Relaxed structures: Pmmn Cu3Al(100) on F-43m BP(110)

3 cells of Cu3Al(100) on 5 of BP(110), with [001] along [001]; the film is strained by +4.7% and +0.6% in the plane and −1.3% along its normal. The learned potential PET-MAD placed the film on the substrate, for up to three pairs of terminations. DFT then relaxed up to 6 Å on each side of the interface, with the rest of the substrate held and the rest of the film rigid, and the same atoms of each slab alone.

The interface (18 Al, 70 B, 54 Cu and 70 P atoms), relaxed in r2SCAN+rVV10:
212
Lattice="0 4.527 0 -16.0052 0 0 0 0 48" pbc="T T F"
P -12.804 1.087 7.427
P -9.603 1.087 7.427
P -6.402 1.087 7.427
P -3.201 1.087 7.427
P 0 1.087 7.427
B -14.404 2.029 7.898
B -11.203 2.029 7.898
B -8.002 2.029 7.898
B -4.801 2.029 7.898
B -1.599 2.029 7.898
B -12.804 0.004 9.146
B -9.603 0.004 9.146
B -6.402 0.004 9.146
B -3.201 0.004 9.146
B 0 0.004 9.146
P -14.405 3.427 9.168
P -11.204 3.427 9.168
P -8.002 3.427 9.168
P -4.801 3.427 9.168
P -1.6 3.427 9.168
P -12.803 1.128 10.766
P -9.602 1.128 10.766
P -6.401 1.128 10.766
P -3.2 1.128 10.766
P 0.001 1.128 10.766
B -14.404 2.262 10.779
B -11.203 2.262 10.779
B -8.002 2.262 10.779
B -4.801 2.262 10.779
B -1.599 2.262 10.779
B -12.804 0 12.372
B -9.603 0 12.372
B -6.402 0 12.372
B -3.201 0 12.372
B 0 0 12.372
P -14.405 3.395 12.372
P -11.204 3.395 12.372
P -8.003 3.395 12.372
P -4.802 3.395 12.372
P -1.601 3.395 12.372
P -12.804 1.132 13.973
P -9.603 1.132 13.973
P -6.402 1.132 13.973
P -3.201 1.132 13.973
P 0 1.132 13.973
B -14.405 2.264 13.973
B -11.204 2.264 13.973
B -8.003 2.264 13.973
B -4.802 2.264 13.973
B -1.601 2.264 13.973
B -12.804 0 15.573
B -9.603 0 15.573
B -6.402 0 15.573
B -3.201 0 15.573
B 0 0 15.573
P -14.405 3.395 15.573
P -11.204 3.395 15.573
P -8.003 3.395 15.573
P -4.802 3.395 15.573
P -1.601 3.395 15.573
P -12.804 1.132 17.174
P -9.603 1.132 17.174
P -6.402 1.132 17.174
P -3.201 1.132 17.174
P 0 1.132 17.174
B -14.405 2.264 17.174
B -11.204 2.264 17.174
B -8.003 2.264 17.174
B -4.802 2.264 17.174
B -1.601 2.264 17.174
B -12.804 0 18.774
B -9.603 0 18.774
B -6.402 0 18.774
B -3.201 0 18.774
B 0 0 18.774
P -14.405 3.395 18.774
P -11.204 3.395 18.774
P -8.003 3.395 18.774
P -4.802 3.395 18.774
P -1.601 3.395 18.774
P -12.804 1.132 20.375
P -9.603 1.132 20.375
P -6.402 1.132 20.375
P -3.201 1.132 20.375
P 0 1.132 20.375
B -14.405 2.264 20.375
B -11.204 2.264 20.375
B -8.003 2.264 20.375
B -4.802 2.264 20.375
B -1.601 2.264 20.375
B -12.804 0 21.975
B -9.603 0 21.975
B -6.402 0 21.975
B -3.201 0 21.975
B 0 0 21.975
P -14.405 3.395 21.975
P -11.204 3.395 21.975
P -8.003 3.395 21.975
P -4.802 3.395 21.975
P -1.601 3.395 21.975
P -12.803 1.129 23.582
P -9.605 1.125 23.59
P -6.405 1.132 23.579
P -3.204 1.142 23.573
P 0.001 1.14 23.573
B -14.403 2.265 23.575
B -11.203 2.258 23.572
B -8.006 2.26 23.572
B -4.805 2.269 23.577
B -1.601 2.272 23.57
B -16.002 0.015 25.171
B -3.206 0.021 25.171
P -14.405 3.401 25.179
P -11.202 3.377 25.179
P -8.01 3.383 25.177
P -4.805 3.413 25.18
P -1.602 3.423 25.161
B -12.804 4.515 25.184
B -9.607 4.506 25.198
B -6.408 4.526 25.181
B -11.199 2.197 26.742
B -8.02 2.213 26.744
B -1.6 2.282 26.726
P -12.814 1.122 26.797
P -9.607 1.082 26.842
P -6.398 1.147 26.785
P -3.201 1.183 26.771
P -0.007 1.172 26.772
B -14.399 2.253 26.762
B -4.811 2.273 26.766
B -3.194 0.02 28.273
B -0.014 0.007 28.278
P -11.254 3.325 28.329
P -7.95 3.354 28.332
P -1.612 3.452 28.324
B -12.814 4.491 28.337
B -6.401 4.517 28.307
P -14.456 3.419 28.372
P -4.77 3.451 28.385
B -9.615 4.437 28.441
Al -12.33 2.026 30.281
Cu -9.735 2.033 30.322
Al -7.082 2.038 30.265
Al -1.703 2.106 30.291
Cu -14.92 2.19 30.279
Cu -4.465 2.23 30.3
Cu -3.136 0.07 30.367
Cu -0.252 0.051 30.36
Cu -10.979 4.395 30.363
Cu -8.475 4.409 30.366
Cu -13.605 4.454 30.356
Cu -5.791 4.492 30.356
Cu -7.061 3.654 32.338
Cu -1.704 3.769 32.309
Cu -13.727 1.411 32.373
Cu -11.068 1.364 32.394
Cu -8.35 1.387 32.374
Cu -5.691 1.44 32.37
Cu -3.054 1.518 32.367
Cu -0.364 1.507 32.357
Cu -12.36 3.629 32.357
Al -9.714 3.616 32.421
Al -15.028 3.706 32.387
Al -4.389 3.73 32.397
Cu -15.046 2.149 34.43
Al -12.381 2.14 34.422
Cu -9.708 2.098 34.43
Al -7.043 2.154 34.417
Cu -4.376 2.156 34.433
Al -1.707 2.191 34.411
Cu -13.7 4.423 34.42
Cu -11.055 4.392 34.431
Cu -8.367 4.403 34.422
Cu -5.726 4.433 34.415
Cu -3.035 4.45 34.399
Cu -0.375 4.446 34.397
Cu -13.708 1.425 36.467
Cu -11.048 1.428 36.463
Cu -8.373 1.425 36.467
Cu -5.713 1.428 36.463
Cu -3.037 1.425 36.467
Cu -0.378 1.428 36.463
Al -15.046 3.704 36.465
Cu -12.379 3.694 36.468
Al -9.711 3.704 36.465
Cu -7.044 3.694 36.468
Al -4.375 3.704 36.465
Cu -1.709 3.694 36.468
Al -12.38 2.149 38.518
Al -7.045 2.149 38.518
Al -1.71 2.149 38.518
Cu -15.049 2.165 38.495
Cu -9.714 2.165 38.495
Cu -4.379 2.165 38.495
Cu -13.723 4.424 38.504
Cu -11.034 4.421 38.502
Cu -8.388 4.424 38.504
Cu -5.699 4.421 38.502
Cu -3.053 4.424 38.504
Cu -0.364 4.421 38.502
Cu -13.716 1.443 40.538
Cu -11.036 1.442 40.537
Cu -8.381 1.443 40.538
Cu -5.701 1.442 40.537
Cu -3.046 1.443 40.538
Cu -0.366 1.442 40.537
Cu -12.378 3.707 40.53
Cu -7.043 3.707 40.53
Cu -1.708 3.707 40.53
Al -15.046 3.703 40.618
Al -9.71 3.703 40.618
Al -4.375 3.703 40.618

The strained slab of Pmmn Cu3Al(100) alone (18 Al and 54 Cu atoms), relaxed in r2SCAN+rVV10:
72
Lattice="0 4.527 0 -16.0052 0 0 0 0 24" pbc="T T F"
Al -12.385 2.174 6.812
Al -7.05 2.175 6.812
Al -1.714 2.175 6.812
Cu -15.053 2.16 6.913
Cu -9.717 2.159 6.913
Cu -4.382 2.16 6.912
Cu -13.708 4.428 6.9
Cu -11.064 4.428 6.9
Cu -8.372 4.428 6.9
Cu -5.729 4.428 6.9
Cu -3.036 4.428 6.9
Cu -0.392 4.428 6.9
Cu -13.702 1.456 8.922
Cu -11.069 1.457 8.922
Cu -8.366 1.457 8.922
Cu -5.733 1.457 8.921
Cu -3.031 1.457 8.921
Cu -0.399 1.457 8.922
Al -15.053 3.732 8.912
Cu -12.385 3.72 8.946
Al -9.717 3.733 8.912
Cu -7.05 3.72 8.946
Al -4.382 3.733 8.912
Cu -1.715 3.72 8.946
Cu -15.052 2.174 10.97
Al -12.386 2.183 10.978
Cu -9.717 2.174 10.969
Al -7.05 2.183 10.978
Cu -4.382 2.175 10.969
Al -1.715 2.183 10.978
Cu -13.725 4.455 10.97
Cu -11.045 4.455 10.97
Cu -8.39 4.455 10.97
Cu -5.71 4.455 10.97
Cu -3.054 4.456 10.97
Cu -0.375 4.455 10.97
Cu -13.714 1.449 13.023
Cu -8.379 1.449 13.023
Cu -3.044 1.449 13.023
Cu -11.054 1.451 13.019
Cu -5.719 1.451 13.019
Cu -0.384 1.451 13.019
Al -15.052 3.728 13.02
Cu -12.385 3.717 13.024
Al -9.717 3.728 13.02
Cu -7.05 3.717 13.024
Al -4.382 3.728 13.02
Cu -1.715 3.717 13.024
Cu -15.056 2.188 15.05
Al -12.386 2.172 15.073
Cu -9.72 2.188 15.05
Al -7.051 2.172 15.073
Cu -4.385 2.188 15.05
Al -1.716 2.172 15.073
Cu -13.729 4.447 15.06
Cu -11.041 4.444 15.058
Cu -8.394 4.447 15.06
Cu -5.706 4.444 15.058
Cu -3.059 4.447 15.06
Cu -0.371 4.444 15.058
Cu -13.722 1.466 17.093
Cu -11.042 1.465 17.093
Cu -8.387 1.466 17.093
Cu -5.707 1.465 17.093
Cu -3.052 1.466 17.093
Cu -0.372 1.465 17.093
Cu -12.384 3.73 17.085
Cu -7.049 3.73 17.085
Cu -1.714 3.73 17.085
Al -15.052 3.726 17.174
Al -9.717 3.726 17.174
Al -4.382 3.726 17.174
